Relaxed surfaces of TiO2 (C2)

Miller indices refer to the conventional cell with roughly a = 10.3 Å, b = 3.8 Å, c = 6.7 Å, beta = 90.5°. A slab's termination, or an adsorbate's site, needn't be the most stable one. Unless it was free, the lattice is the bulk crystal's, which may come from another functional.

A (110) slab (36 O and 18 Ti atoms), relaxed in r2SCAN with the first 22 atoms held:
54
Lattice="8.3393 0 0 1.4751 8.52 0 0 0 25.5192" pbc="T T F"
Ti 4.536 1.387 10.929
Ti 1.104 5.647 10.929
O 8.126 4.197 11.011
O 4.694 8.456 11.011
O 6.263 1.185 11.41
O 2.831 5.445 11.41
O 0.76 0.33 12.344
O 5.667 4.59 12.344
O 3.807 1.576 12.731
O 8.714 5.836 12.731
Ti 2.488 0.128 12.821
Ti 7.465 1.007 12.763
Ti 7.395 4.388 12.821
Ti 4.033 5.267 12.763
O 7.754 2.699 13.362
O 4.322 6.959 13.362
O 3.312 4.072 13.928
O 8.219 8.332 13.928
Ti 3.662 2.395 14.508
Ti 8.569 6.655 14.508
O 2.344 0.944 14.59
O 7.251 5.204 14.59
O 5.49 8.048 7.173
O 4.741 2.568 7.421
Ti 5.246 0.791 7.585
O 7.029 0.313 7.664
O 6.852 3.79 8.549
O 3.035 7.927 8.484
Ti 5.071 3.899 8.67
O 4.86 5.775 8.821
Ti 4.766 7.581 8.84
Ti 8.268 0.009 8.991
O 1.356 4.68 9.217
O 4.798 0.391 9.287
Ti 8.427 3.459 9.383
O 0.387 1.664 9.576
O 4.432 3.034 10.134
O 9.136 7.291 10.216
O 5.305 2.035 15.172
O 1.91 6.652 15.245
O 8.197 1.815 16.044
O 7.595 7.007 16.149
Ti 1.62 1.411 16.199
O 2.807 2.708 16.248
Ti 6.492 2.055 16.57
Ti 6.283 5.527 16.65
O 4.511 5.855 16.606
Ti 2.856 6.736 16.8
O 6.453 3.782 17.111
O 3.378 8.411 17.161
O 6.311 0.713 17.828
Ti 8.085 7.41 17.845
O 1.437 6.663 17.975
O 6.777 6.26 18.303

A (11-1) slab (48 O and 24 Ti atoms), relaxed in r2SCAN with the first 30 atoms held:
72
Lattice="5.4705 0 0 2.3261 14.7441 0 0 0 27.3112" pbc="T T F"
Ti 1.461 3.529 11.521
Ti 5.36 10.901 11.521
O 3.245 0.317 11.691
O 5.69 2.232 11.696
O 1.673 7.689 11.691
O 4.118 9.604 11.696
Ti 5.903 6.39 11.862
Ti 4.331 13.763 11.862
O 3.002 3.11 12.373
O 6.9 10.482 12.373
Ti 4.138 1.694 12.473
Ti 2.565 9.066 12.473
O 6.206 4.738 12.873
O 4.634 12.11 12.873
O 5.298 6.873 13.656
O 3.726 14.245 13.656
O 4.616 1.114 14.129
O 3.044 8.486 14.129
Ti 5.598 5.224 14.674
Ti 4.026 12.596 14.674
O 1.911 2.012 14.844
O 4.357 3.927 14.848
O 5.81 9.384 14.844
O 2.784 11.299 14.848
Ti 0.671 0.713 15.015
Ti 4.569 8.085 15.015
O 1.668 4.805 15.526
O 5.566 12.177 15.526
Ti 2.804 3.389 15.626
Ti 6.702 10.761 15.626
O 6.028 10.704 7.353
O 2.441 3.372 7.483
O 5.443 7.858 8.297
O 3.785 12.762 8.306
O 1.785 0.628 8.419
Ti 6.51 9.363 8.39
O 6.652 13.281 8.365
Ti 3.036 1.823 8.496
O 3.336 5.848 8.555
Ti 5.402 12.077 8.631
O 4.648 1.135 8.651
Ti 2.178 4.522 8.807
O 2.759 8.738 8.822
Ti 2.689 14.221 8.919
Ti 3.958 7.444 9.204
O 5.893 10.319 9.781
O 2.634 3.098 9.913
O 1.061 5.04 10.364
O 5.166 12.526 10.574
O 2.934 14.058 10.736
O 4.473 6.902 10.919
O 5.095 6.394 16.095
O 3.375 13.921 16.088
O 5.643 1.444 16.746
O 3.814 8.557 16.693
O 3.202 2.892 17.318
O 6.83 10.497 17.398
Ti 5.861 5.921 17.775
O 6.793 13.455 17.822
Ti 2.715 14.573 17.944
Ti 4.87 2.53 17.998
O 2.03 6.606 17.962
O 5.71 4.15 18.183
Ti 3.341 7.838 18.256
O 3.929 11.489 18.381
Ti 5.343 12.642 18.673
O 4.787 6.874 18.841
Ti 2.326 10.803 18.899
O 4.202 14.065 18.908
O 5.115 1.16 19.111
O 2.744 9.123 19.417
O 6.479 11.764 19.818
